Relaxed point defects in Sr4GeP4 (P-43n)

Each is one defect in a periodic cell, named by the atoms that it adds and removes. Nearby atoms may have rearranged, and its site needn't be the most stable one. Unless it was free, the lattice is the bulk crystal's, which may come from another functional.

P in place of one Sr atom (Ge8P33Sr31, charge -2, atomic moments summing to 0.4 μB), loosely relaxed in r2SCAN:
72
Lattice="12.5344 0 0 0 12.5344 0 0 0 12.5344" pbc="T T T"
Ge 9.424 6.189 0.027
Sr 8.335 10.877 1.049
Sr 4.446 1.649 1.2
P 1.362 1.342 1.347
P 4.411 4.818 1.334
P 8.136 7.711 1.336
P 10.674 4.885 1.545
P 1.862 7.628 1.457
P 11.309 11.166 1.54
Sr 1.215 4.429 1.65
Sr 11.339 8.08 1.625
P 7.649 1.431 1.811
Sr 7.479 4.574 1.821
Sr 5.108 7.94 1.786
Sr 1.855 10.769 1.816
P 5.001 11.045 1.816
Sr 10.79 1.777 1.855
Ge 6.335 12.486 3.077
Sr 1.625 1.179 4.431
P 4.826 1.339 4.357
Sr 4.457 4.466 4.429
P 7.774 11.193 4.423
Sr 8.133 8.091 4.451
Sr 10.899 11.309 4.507
Sr 10.751 5.033 4.641
Sr 1.845 7.431 4.584
P 1.343 4.345 4.842
P 11.25 8.045 4.75
P 7.634 4.904 4.927
P 4.939 7.633 4.896
P 1.554 10.646 4.912
P 11.04 1.805 5.004
Sr 4.636 10.738 5.045
Sr 7.929 1.792 5.057
Ge 0.042 9.355 6.2
Ge 6.276 6.28 6.269
Ge 12.476 3.059 6.355
Sr 4.483 1.875 7.393
P 11.121 10.573 7.545
P 4.902 4.935 7.623
P 7.638 7.638 7.634
Sr 7.997 10.764 7.574
P 1.407 1.804 7.667
P 1.366 8.073 7.709
P 11.182 4.402 7.775
Sr 1.785 5.061 7.938
Sr 10.752 7.529 7.998
P 7.66 1.372 8.081
Sr 8.094 4.457 8.102
Sr 4.455 8.115 8.098
P 4.707 11.244 8.066
Sr 1.579 11.285 8.101
Sr 10.8 0.97 8.305
Ge 6.11 0.116 9.298
P 9.445 11.258 10.395
P 4.87 1.558 10.648
Sr 5.059 4.645 10.724
Sr 7.615 7.971 10.744
P 7.364 11.094 10.683
Sr 1.78 1.806 10.791
Sr 11.344 4.436 10.886
Sr 1.082 8.198 10.875
P 1.854 4.971 11.063
P 10.691 7.457 11.108
P 8.087 4.75 11.231
P 4.45 7.775 11.198
P 1.446 11.224 11.195
P 11.186 1.469 11.317
Sr 8.082 1.625 11.279
Sr 4.41 10.917 11.317
Ge 3.119 6.318 12.511
Ge 12.439 12.404 12.471

Sr in place of one P atom (Ge8P31Sr33, charge +1, atomic moments summing to 0.6 μB), loosely relaxed in r2SCAN:
72
Lattice="12.5344 0 0 0 12.5344 0 0 0 12.5344" pbc="T T T"
Ge 12.506 -0.001 0.021
Sr 5.489 3.746 0.36
Sr 8.053 10.885 1.217
Sr 4.133 1.096 1.355
P 1.226 1.383 1.425
P 10.782 4.962 1.444
P 8.116 7.763 1.389
P 11.134 11.174 1.365
P 1.913 7.524 1.471
Sr 1.211 4.484 1.637
Sr 11.328 8.068 1.663
P 7.422 1.664 1.828
Sr 10.675 1.816 1.837
Sr 5.062 7.925 1.768
Sr 1.733 10.593 1.842
P 4.942 10.924 1.904
Sr 7.952 4.762 2.192
Ge 6.276 0.04 3.166
Sr 4.487 4.384 4.387
P 7.765 11.292 4.426
Sr 1.6 1.197 4.492
P 4.728 1.272 4.454
Sr 8.086 8.181 4.485
Sr 10.872 11.347 4.476
Sr 1.84 7.47 4.611
Sr 10.825 5.123 4.682
P 1.328 4.411 4.791
P 4.952 7.639 4.817
P 11.193 8.148 4.796
P 11.012 1.868 4.959
P 1.463 10.685 4.959
Sr 7.899 1.847 5.141
P 7.725 4.937 5.071
Sr 4.584 10.74 5.07
Ge 6.26 6.318 6.234
Ge 12.505 3.121 6.286
Ge 12.521 9.41 6.277
P 4.792 4.9 7.347
Sr 4.561 1.803 7.471
Sr 7.896 10.781 7.512
P 1.437 1.854 7.617
P 11.039 10.688 7.617
P 7.534 7.657 7.678
P 1.302 8.135 7.748
P 11.185 4.438 7.763
Sr 1.713 5.104 7.879
Sr 10.675 7.512 7.937
Sr 4.402 8.224 7.985
Sr 10.847 1.203 8.099
Sr 8.091 4.475 8.143
Sr 1.613 11.339 8.124
P 7.702 1.398 8.153
P 4.758 11.302 8.163
Ge 6.24 0.089 9.473
Sr 4.867 4.946 10.139
Sr 1.802 1.843 10.72
Sr 10.711 10.699 10.738
P 7.596 11.1 10.714
P 4.893 1.658 10.815
Sr 7.428 7.997 10.751
Sr 11.357 4.46 10.89
Sr 1.242 8.029 10.916
P 1.889 4.909 11.048
P 10.645 7.567 11.041
P 4.363 7.833 11.044
P 11.177 1.362 11.181
Sr 8.133 1.645 11.31
P 7.874 4.792 11.349
Sr 4.456 10.85 11.295
P 1.377 11.185 11.253
Ge 3.308 6.204 12.513
Ge 9.355 6.288 12.515

Sr in place of one P atom (Ge8P31Sr33, charge +3), relaxed in r2SCAN:
72
Lattice="12.5344 0 0 0 12.5344 0 0 0 12.5344" pbc="T T T"
Sr 4.46 1.482 1.181
Sr 8.161 10.905 1.161
P 1.398 1.386 1.313
P 8.097 7.725 1.296
P 11.229 11.197 1.328
Sr 0.901 4.422 1.43
P 10.587 4.943 1.45
P 2.007 7.439 1.59
Sr 5.172 8.278 1.554
Sr 11.319 8.094 1.659
P 7.585 1.492 1.849
Sr 10.719 1.77 1.784
Sr 7.627 4.571 1.8
Sr 1.8 10.701 1.808
P 4.923 11.143 1.796
Sr 3.845 5.462 2.917
Ge 6.304 12.511 3.126
Sr 1.648 1.152 4.356
P 4.794 1.22 4.422
Sr 8.049 8.075 4.392
P 7.735 11.157 4.364
Sr 10.877 11.354 4.417
P 1.404 4.496 4.595
Sr 10.651 5.082 4.595
Sr 1.688 7.573 4.709
P 7.318 4.797 4.812
P 4.81 7.552 4.793
P 11.155 8.148 4.79
P 11.123 1.913 4.87
P 1.446 10.7 4.932
Sr 7.954 1.766 5.067
Sr 4.586 10.684 5.052
Sr 4.278 3.862 5.447
Ge 0.095 3.197 6.154
Ge 6.192 6.28 6.213
Ge 12.481 9.46 6.281
P 1.667 1.999 7.439
Sr 7.962 10.708 7.414
P 7.629 7.622 7.483
P 11.248 4.449 7.628
P 11.061 10.759 7.577
Sr 4.68 1.574 7.653
P 1.301 8.178 7.759
P 4.958 5.066 7.867
Sr 10.71 7.502 7.902
Sr 10.915 1.259 8.016
Sr 1.763 5.152 8.033
P 7.78 1.329 8.122
Sr 8.054 4.461 8.051
Sr 4.424 8.12 8.083
P 4.863 11.163 8.141
Sr 1.662 11.354 8.061
Ge 6.39 12.479 9.45
Sr 7.447 7.931 10.606
P 4.984 1.444 10.708
Sr 1.841 1.833 10.665
Sr 5.082 4.578 10.705
Sr 10.767 10.728 10.673
P 7.674 11.034 10.691
Sr 11.294 4.468 10.78
Sr 1.252 8.059 10.906
P 10.703 7.594 11.047
P 11.239 1.391 11.121
P 1.88 4.92 11.09
P 4.384 7.808 11.145
P 8.077 4.815 11.189
P 1.378 11.165 11.169
Sr 8.14 1.677 11.321
Sr 4.433 10.906 11.25
Ge 0.045 0.022 12.487
Ge 3.301 6.208 12.518
Ge 9.376 6.307 12.468

Sr in place of one P atom (Ge8P31Sr33, charge +5), relaxed in r2SCAN:
72
Lattice="12.5344 0 0 0 12.5344 0 0 0 12.5344" pbc="T T T"
Ge 12.503 12.517 0.038
Sr 5.573 3.572 0.355
Sr 8.077 10.888 1.224
Sr 4.036 0.961 1.271
P 10.771 4.964 1.416
P 8.102 7.703 1.376
P 11.144 11.137 1.355
P 1.187 1.368 1.46
P 1.999 7.417 1.573
Sr 1.095 4.414 1.714
Sr 11.266 8.064 1.694
P 7.4 1.643 1.778
Sr 5.106 8.028 1.8
Sr 10.657 1.77 1.859
Sr 1.698 10.616 1.905
P 4.972 10.934 1.912
Sr 8.026 4.719 2.221
Ge 6.268 0.071 3.136
P 4.705 1.396 4.289
P 7.742 11.331 4.407
Sr 1.581 1.191 4.515
Sr 4.422 4.457 4.536
Sr 8.097 8.198 4.506
Sr 10.87 11.365 4.488
Sr 10.821 5.142 4.719
Sr 1.832 7.479 4.707
P 1.327 4.43 4.803
P 4.961 7.631 4.797
P 11.204 8.165 4.797
P 11.013 1.895 4.964
P 1.471 10.682 4.981
Sr 7.914 1.849 5.138
P 7.693 4.938 5.059
Sr 4.585 10.779 5.056
Ge 6.277 6.328 6.245
Ge 12.507 3.131 6.293
Ge 12.513 9.424 6.291
Sr 4.56 1.812 7.413
P 4.792 4.933 7.372
Sr 7.903 10.789 7.494
P 1.453 1.878 7.616
P 11.05 10.67 7.648
P 7.525 7.653 7.699
P 1.328 8.126 7.74
P 11.216 4.443 7.788
Sr 1.732 5.09 7.87
Sr 10.66 7.503 7.897
Sr 4.412 8.22 7.933
Sr 10.86 1.194 8.079
Sr 8.135 4.472 8.113
Sr 1.617 11.372 8.092
P 7.685 1.398 8.154
P 4.753 11.314 8.177
Ge 6.244 0.094 9.445
Sr 4.982 4.908 10.116
Sr 1.796 1.739 10.678
Sr 7.496 8.02 10.727
Sr 1.043 8.237 10.731
Sr 10.661 10.755 10.73
P 7.56 11.126 10.718
P 4.936 1.658 10.777
Sr 11.357 4.414 10.891
P 10.631 7.534 11.037
P 4.423 7.755 11.148
P 11.222 1.348 11.171
P 2.066 4.766 11.215
Sr 8.215 1.609 11.274
Sr 4.48 10.852 11.291
P 1.432 11.193 11.289
P 7.878 4.779 11.401
Ge 2.983 6.486 12.323
Ge 9.356 6.266 12.519

Sr in place of one P atom (Ge8P31Sr33, charge -1), loosely relaxed in r2SCAN:
72
Lattice="12.5344 0 0 0 12.5344 0 0 0 12.5344" pbc="T T T"
Sr 4.486 1.715 1.24
Sr 8.038 10.873 1.192
P 4.446 4.826 1.291
P 8.103 7.803 1.329
Sr 10.215 1.83 1.532
P 10.734 4.843 1.454
P 1.861 7.724 1.454
P 11.179 11.325 1.452
Sr 1.195 4.862 1.574
Sr 11.293 8.132 1.628
Sr 7.47 4.709 1.742
P 7.421 1.554 1.789
Sr 5.073 7.952 1.775
Sr 1.815 10.704 1.791
P 4.893 11.04 1.845
Sr 0.551 1.695 2.569
Ge 6.24 12.512 3.133
Sr 4.477 4.397 4.374
Sr 8.103 8.062 4.397
P 7.757 11.187 4.39
P 4.925 1.327 4.541
Sr 10.735 5.003 4.528
Sr 10.894 11.28 4.457
P 1.4 4.173 4.619
Sr 1.817 7.424 4.58
P 11.224 8.055 4.778
P 11.112 1.749 4.871
P 7.64 4.886 4.871
P 4.91 7.578 4.866
P 1.489 10.631 4.917
Sr 7.958 1.789 5.037
Sr 4.664 10.625 5.036
Sr 2.099 0.97 5.182
Ge 12.528 3.091 6.221
Ge 6.276 6.245 6.222
Ge 0.022 9.342 6.267
Sr 7.942 10.705 7.445
Sr 4.703 1.876 7.579
P 4.905 4.917 7.593
P 7.617 7.624 7.58
P 11.08 10.651 7.599
P 11.18 4.412 7.667
P 1.349 8.045 7.735
P 1.431 1.871 7.821
Sr 1.797 5.009 7.918
Sr 10.713 7.448 7.923
Sr 8.104 4.455 8.044
Sr 10.872 1.191 8.074
P 7.732 1.309 8.103
Sr 4.444 8.051 8.065
P 4.769 11.192 8.085
Sr 1.63 11.235 8.194
Ge 6.251 12.481 9.39
P 4.916 1.456 10.682
Sr 5.082 4.612 10.7
Sr 7.497 7.93 10.696
Sr 10.727 10.766 10.746
P 7.582 11.037 10.659
Sr 1.81 1.816 10.779
Sr 11.323 4.451 10.833
Sr 1.188 8.071 10.863
P 1.855 4.934 11.012
P 10.696 7.66 11.042
P 11.091 1.367 11.112
P 8.11 4.801 11.121
P 4.444 7.765 11.143
Sr 8.007 1.716 11.22
P 1.329 11.146 11.182
Sr 4.421 10.863 11.339
Ge 0.026 0.097 12.53
Ge 3.182 6.312 12.465
Ge 9.427 6.269 12.506

Sr in place of one P atom (Ge8P31Sr33, charge +2, atomic moments summing to 0.3 μB), loosely relaxed in r2SCAN:
72
Lattice="12.5344 0 0 0 12.5344 0 0 0 12.5344" pbc="T T T"
Ge 12.514 0 0.023
Sr 5.479 3.741 0.372
Sr 8.071 10.878 1.22
Sr 4.1 1.054 1.33
P 1.213 1.388 1.434
P 10.755 4.953 1.431
P 8.109 7.723 1.383
P 11.137 11.162 1.353
P 1.917 7.519 1.474
Sr 1.199 4.489 1.643
Sr 11.325 8.059 1.671
P 7.411 1.626 1.807
Sr 10.68 1.796 1.846
Sr 5.055 7.925 1.784
Sr 1.719 10.584 1.857
P 4.972 10.931 1.907
Sr 7.94 4.732 2.217
Ge 6.273 0.045 3.164
P 4.721 1.289 4.413
Sr 4.472 4.409 4.392
P 7.765 11.305 4.421
Sr 1.592 1.197 4.494
Sr 8.087 8.184 4.496
Sr 10.878 11.351 4.476
Sr 1.834 7.472 4.621
Sr 10.823 5.134 4.695
P 1.32 4.412 4.791
P 4.955 7.653 4.825
P 11.19 8.156 4.797
P 11.006 1.874 4.957
P 1.465 10.686 4.968
Sr 7.904 1.847 5.14
P 7.717 4.937 5.078
Sr 4.579 10.752 5.068
Ge 6.257 6.324 6.24
Ge 12.501 3.125 6.283
Ge 12.52 9.412 6.282
P 4.786 4.907 7.345
Sr 4.547 1.816 7.447
Sr 7.9 10.786 7.513
P 1.429 1.857 7.61
P 11.034 10.686 7.619
P 7.536 7.652 7.688
P 11.18 4.436 7.763
P 1.301 8.142 7.757
Sr 1.708 5.111 7.877
Sr 10.679 7.511 7.932
Sr 4.396 8.227 7.98
Sr 10.852 1.198 8.091
Sr 8.097 4.485 8.133
Sr 1.605 11.345 8.125
P 7.69 1.397 8.161
P 4.758 11.322 8.167
Ge 6.232 0.099 9.465
Sr 4.882 4.986 10.128
Sr 1.795 1.832 10.696
Sr 7.424 8.013 10.745
Sr 10.725 10.705 10.729
P 7.584 11.132 10.714
P 4.928 1.658 10.777
Sr 11.379 4.453 10.88
Sr 1.25 8.025 10.919
P 10.632 7.554 11.043
P 1.923 4.883 11.063
P 4.37 7.83 11.054
P 11.192 1.36 11.176
Sr 8.172 1.642 11.306
Sr 4.454 10.825 11.29
P 1.4 11.193 11.264
P 7.889 4.798 11.382
Ge 3.317 6.199 12.528
Ge 9.357 6.278 12.519

Sr in place of one P atom (Ge8P31Sr33, charge +4, atomic moments summing to 0.4 μB), relaxed in r2SCAN:
72
Lattice="12.5344 0 0 0 12.5344 0 0 0 12.5344" pbc="T T T"
Ge 12.514 12.526 0.032
Sr 5.565 3.611 0.343
Sr 8.08 10.887 1.217
Sr 4.055 0.97 1.266
P 1.199 1.392 1.446
P 10.756 4.962 1.423
P 8.103 7.715 1.378
P 11.144 11.157 1.361
P 1.944 7.479 1.517
Sr 1.105 4.46 1.675
Sr 11.288 8.068 1.69
P 7.395 1.65 1.787
Sr 5.082 8.009 1.788
Sr 10.667 1.782 1.852
Sr 1.706 10.608 1.895
P 4.974 10.936 1.91
Sr 8.005 4.734 2.207
Ge 6.265 0.067 3.139
P 4.705 1.385 4.306
P 7.742 11.328 4.409
Sr 1.578 1.189 4.505
Sr 4.419 4.461 4.508
Sr 8.095 8.195 4.502
Sr 10.873 11.364 4.486
Sr 10.813 5.144 4.71
Sr 1.822 7.486 4.672
P 1.32 4.428 4.79
P 4.952 7.637 4.802
P 11.197 8.164 4.804
P 11.007 1.89 4.956
P 7.684 4.939 5.049
P 1.469 10.684 4.983
Sr 7.91 1.851 5.136
Sr 4.578 10.775 5.06
Ge 6.268 6.332 6.242
Ge 12.5 3.129 6.285
Ge 12.513 9.423 6.296
Sr 4.552 1.812 7.423
P 4.791 4.925 7.363
Sr 7.904 10.786 7.502
P 1.446 1.873 7.604
P 11.038 10.684 7.631
P 7.531 7.652 7.693
P 11.198 4.439 7.774
P 1.316 8.139 7.765
Sr 1.716 5.105 7.866
Sr 10.678 7.508 7.923
Sr 4.4 8.219 7.958
Sr 10.856 1.194 8.079
Sr 8.115 4.478 8.115
Sr 1.611 11.355 8.119
P 7.683 1.399 8.153
P 4.756 11.311 8.172
Ge 6.24 0.094 9.451
Sr 4.926 4.937 10.119
Sr 1.792 1.787 10.675
Sr 7.469 8.018 10.734
Sr 10.714 10.717 10.728
P 7.572 11.13 10.713
P 4.925 1.657 10.77
Sr 11.359 4.428 10.883
Sr 1.192 8.082 10.866
P 10.65 7.538 11.046
P 1.97 4.847 11.127
P 4.402 7.762 11.134
P 11.217 1.349 11.167
Sr 8.21 1.612 11.279
Sr 4.473 10.83 11.288
P 1.422 11.181 11.289
P 7.885 4.784 11.391
Ge 3.198 6.275 12.497
Ge 9.359 6.281 12.515

Ge in place of one Sr atom (Ge9P32Sr31, charge +2), loosely relaxed in r2SCAN:
72
Lattice="12.5344 0 0 0 12.5344 0 0 0 12.5344" pbc="T T T"
Ge 3.097 6.253 0.242
Ge 0.609 3.932 0.785
Sr 4.474 1.743 1.208
Sr 8.113 10.895 1.232
P 1.264 1.73 1.273
P 4.537 4.84 1.345
P 11.093 4.851 1.387
P 8.313 7.641 1.399
P 11.245 11.253 1.388
P 1.933 7.774 1.502
Sr 11.439 8.116 1.683
Sr 7.47 4.62 1.829
Sr 5.133 7.962 1.845
Sr 1.843 10.726 1.849
P 4.919 11.104 1.839
P 7.591 1.487 1.851
Sr 10.645 1.769 1.896
Ge 6.253 0.008 3.136
P 4.779 1.323 4.404
Sr 4.399 4.442 4.42
P 7.73 11.186 4.391
Sr 1.659 1.268 4.455
Sr 8.118 8.064 4.513
Sr 10.869 11.325 4.504
Sr 10.809 5.043 4.589
Sr 1.819 7.407 4.569
P 11.216 8.115 4.786
P 11.066 1.837 4.942
P 1.334 4.4 4.868
P 7.643 4.892 4.913
P 4.917 7.603 4.907
P 1.473 10.696 4.94
Sr 7.912 1.806 5.077
Sr 4.6 10.707 5.074
Ge 0.003 3.123 6.286
Ge 6.255 6.241 6.264
Ge 0.029 9.381 6.262
Sr 4.61 1.807 7.46
Sr 7.912 10.704 7.463
P 1.455 1.838 7.622
P 4.917 4.88 7.649
P 7.617 7.594 7.644
P 11.077 10.656 7.605
P 11.176 4.419 7.688
P 1.355 8.116 7.761
Sr 1.82 5.058 7.876
Sr 10.719 7.474 7.876
Sr 10.857 1.174 8.045
Sr 8.062 4.418 8.041
P 7.735 1.306 8.134
Sr 4.446 8.07 8.073
P 4.796 11.184 8.144
Sr 1.674 11.323 8.063
Ge 6.254 12.524 9.409
Sr 1.846 1.762 10.624
Sr 11.215 4.449 10.649
P 4.931 1.474 10.693
Sr 7.435 7.944 10.687
Sr 10.685 10.729 10.673
P 7.593 11.047 10.714
Sr 5.098 4.619 10.78
Sr 1.257 8.137 10.924
P 10.735 7.639 11.01
P 11.143 1.409 11.149
P 4.34 7.606 11.191
Sr 8.058 1.629 11.337
P 8.208 4.781 11.27
Sr 4.466 10.849 11.345
P 1.382 11.279 11.25
P 1.671 4.844 11.428
Ge 9.499 6.332 12.435
Ge 12.466 0.073 12.486

Ge in place of one Sr atom (Ge9P32Sr31, charge +1, atomic moments summing to 0.5 μB), loosely relaxed in r2SCAN:
72
Lattice="12.5344 0 0 0 12.5344 0 0 0 12.5344" pbc="T T T"
Ge 3.099 6.237 0.191
Ge 0.791 4.1 1.026
Sr 4.45 1.74 1.203
Sr 8.114 10.889 1.22
P 1.251 1.67 1.269
P 4.545 4.839 1.337
P 10.983 4.886 1.399
P 8.274 7.658 1.376
P 11.229 11.229 1.381
P 1.933 7.752 1.488
Sr 11.425 8.092 1.675
P 7.595 1.483 1.847
Sr 7.492 4.617 1.816
Sr 5.124 7.954 1.818
Sr 1.828 10.734 1.831
P 4.916 11.103 1.837
Sr 10.681 1.809 1.858
Ge 6.252 0.012 3.126
Sr 1.647 1.268 4.437
P 4.778 1.331 4.398
Sr 4.406 4.449 4.41
P 7.727 11.191 4.392
Sr 8.113 8.065 4.49
Sr 10.87 11.33 4.485
Sr 10.806 5.047 4.583
Sr 1.815 7.414 4.564
P 11.214 8.113 4.789
P 11.064 1.845 4.942
P 1.334 4.397 4.88
P 7.646 4.896 4.911
P 4.917 7.607 4.898
P 1.47 10.697 4.935
Sr 7.913 1.811 5.068
Sr 4.595 10.712 5.061
Ge 12.533 3.125 6.305
Ge 6.26 6.245 6.259
Ge 0.021 9.384 6.26
Sr 4.602 1.81 7.456
Sr 7.912 10.704 7.461
P 1.456 1.835 7.629
P 4.912 4.887 7.637
P 7.621 7.602 7.632
P 11.07 10.656 7.599
P 11.182 4.41 7.728
P 1.355 8.116 7.75
Sr 1.813 5.06 7.921
Sr 10.724 7.463 7.899
Sr 10.852 1.17 8.052
P 7.726 1.311 8.123
Sr 8.073 4.427 8.059
Sr 4.454 8.073 8.075
P 4.792 11.186 8.127
Sr 1.666 11.325 8.07
Ge 6.249 12.524 9.4
P 4.921 1.471 10.683
Sr 1.827 1.778 10.659
Sr 11.26 4.406 10.746
Sr 7.459 7.927 10.703
Sr 10.699 10.717 10.688
P 7.588 11.048 10.699
Sr 5.094 4.626 10.767
Sr 1.253 8.115 10.916
P 10.732 7.623 11.024
P 11.122 1.357 11.134
P 8.183 4.782 11.237
P 4.364 7.636 11.183
P 1.377 11.249 11.228
Sr 8.051 1.636 11.33
Sr 4.461 10.845 11.337
P 1.708 4.859 11.377
Ge 12.476 0.061 12.491
Ge 9.503 6.289 12.463

One P vacancy (Ge16P63Sr64, charge +3), relaxed in r2SCAN:
143
Lattice="12.5344 12.5344 0 12.5344 0 -12.5344 0 12.5344 -12.5344" pbc="T T T"
P 16.916 17.309 -23.723
P 20.665 20.287 -23.746
P 23.802 23.781 -23.625
P 17.31 13.878 -20.686
P 20.283 23.75 -20.666
Sr 16.991 16.991 -20.613
Sr 20.619 20.626 -20.613
Sr 10.857 11.333 -20.537
Sr 14.262 13.691 -20.367
P 13.879 16.92 -20.293
P 23.743 20.659 -20.271
P 11.134 14.377 -20.212
P 20.16 17.447 -20.154
P 17.45 20.16 -20.158
P 14.01 10.675 -20.147
Ge 12.541 9.392 -18.794
Ge 12.526 15.682 -18.806
Ge 18.805 18.806 -18.799
Sr 7.927 10.713 -17.598
Sr 17.164 14.368 -17.582
P 11.077 10.683 -17.464
P 13.996 14.394 -17.449
P 11.188 16.929 -17.351
P 17.445 17.449 -17.443
P 20.161 20.161 -17.443
P 13.875 8.122 -17.331
P 23.747 16.936 -17.32
P 13.857 20.667 -17.316
Sr 10.714 7.471 -17.14
Sr 14.358 17.598 -17.135
P 17.337 11.198 -16.951
Sr 10.877 13.731 -16.981
Sr 20.625 16.99 -16.984
Sr 16.99 20.619 -16.977
Sr 14.198 11.312 -16.949
P 7.737 13.875 -16.948
P 20.286 13.857 -16.938
P 17.331 23.741 -16.942
Ge 6.273 12.541 -15.676
Ge 18.795 12.528 -15.673
Sr 7.473 7.927 -14.357
Sr 10.717 10.717 -14.352
P 7.603 11.077 -14.385
P 20.13 11.065 -14.38
P 4.921 14.01 -14.396
P 17.468 13.999 -14.391
Sr 17.597 17.146 -14.354
Sr 14.354 14.351 -14.338
Sr 11.332 4.533 -14.211
Sr 13.733 8.089 -14.192
Sr 11.335 16.972 -14.194
Sr 13.745 20.566 -14.202
P 10.687 7.604 -13.99
P 14.382 17.471 -14.004
P 10.69 20.13 -14.003
P 14.377 4.854 -13.934
P 16.933 7.715 -13.88
P 13.889 11.168 -13.881
P 11.189 13.889 -13.901
P 8.117 17.336 -13.868
P 20.66 17.332 -13.86
P 16.941 20.281 -13.853
P 23.787 13.982 -13.799
Sr 8.12 14.195 -13.757
P 13.98 23.803 -13.819
Sr 4.534 10.856 -13.735
Sr 16.973 10.872 -13.733
Sr 20.545 14.226 -13.745
Ge 9.393 6.273 -12.526
Ge 15.682 6.262 -12.542
Ge 12.532 12.532 -12.537
Ge 9.395 18.796 -12.54
Ge 15.672 18.789 -12.533
Sr 4.701 14.261 -11.378
Sr 8.087 10.874 -11.338
Sr 20.565 10.865 -11.326
Sr 16.973 14.197 -11.335
P 8.122 7.736 -11.193
P 11.166 11.188 -11.18
P 13.889 13.889 -11.181
P 16.939 17.335 -11.199
P 10.671 4.92 -11.058
P 14.393 7.62 -11.072
P 10.676 17.466 -11.069
P 14.369 20.102 -11.061
Sr 11.312 8.119 -10.869
Sr 13.733 16.974 -10.87
Sr 13.69 4.703 -10.806
Sr 11.324 20.543 -10.84
Sr 10.526 1.837 -10.705
Sr 7.44 4.624 -10.714
Sr 5.071 7.924 -10.717
Sr 17.597 7.932 -10.708
Sr 1.83 10.526 -10.696
Sr 14.351 10.731 -10.714
P 4.856 11.134 -10.691
P 17.469 11.063 -10.685
P 7.62 13.995 -10.677
P 20.103 14.007 -10.701
Sr 10.731 14.354 -10.717
Sr 7.487 17.164 -10.701
Ge 6.262 12.526 -9.387
Ge 18.79 12.534 -9.397
Sr 4.447 4.447 -8.087
Sr 8.081 8.071 -8.083
P 7.718 11.189 -8.139
Sr 10.873 11.335 -8.095
Sr 14.197 13.734 -8.096
P 17.335 13.867 -8.128
Sr 10.697 5.071 -7.929
Sr 1.822 7.44 -7.908
Sr 14.369 7.488 -7.903
Sr 10.714 17.597 -7.92
P 11.2 8.116 -7.732
P 13.868 16.942 -7.732
P 7.62 4.904 -7.625
P 4.91 7.619 -7.632
P 13.999 10.679 -7.601
P 11.063 14.382 -7.597
Sr 7.924 1.817 -7.465
Sr 4.605 10.697 -7.463
Sr 17.147 10.714 -7.471
Sr 7.932 14.36 -7.471
Ge 6.263 6.263 -6.272
Ge 12.528 9.395 -6.272
Ge 12.534 15.671 -6.278
Sr 4.624 1.82 -5.095
Sr 7.9 10.712 -5.096
P 14.006 14.369 -4.966
P 4.902 4.909 -4.915
P 7.622 7.622 -4.913
P 11.065 10.686 -4.936
Sr 1.815 5.07 -4.608
Sr 10.714 7.438 -4.633
Sr 8.072 4.45 -4.453
Sr 4.451 8.08 -4.463
Sr 14.227 11.324 -4.523
Sr 10.865 13.742 -4.502
Sr 1.837 1.828 -2.007
Sr 10.558 10.558 -1.974
Sr 5.071 4.603 -1.837
Sr 7.439 7.9 -1.823
Ge 12.324 12.323 -0.211
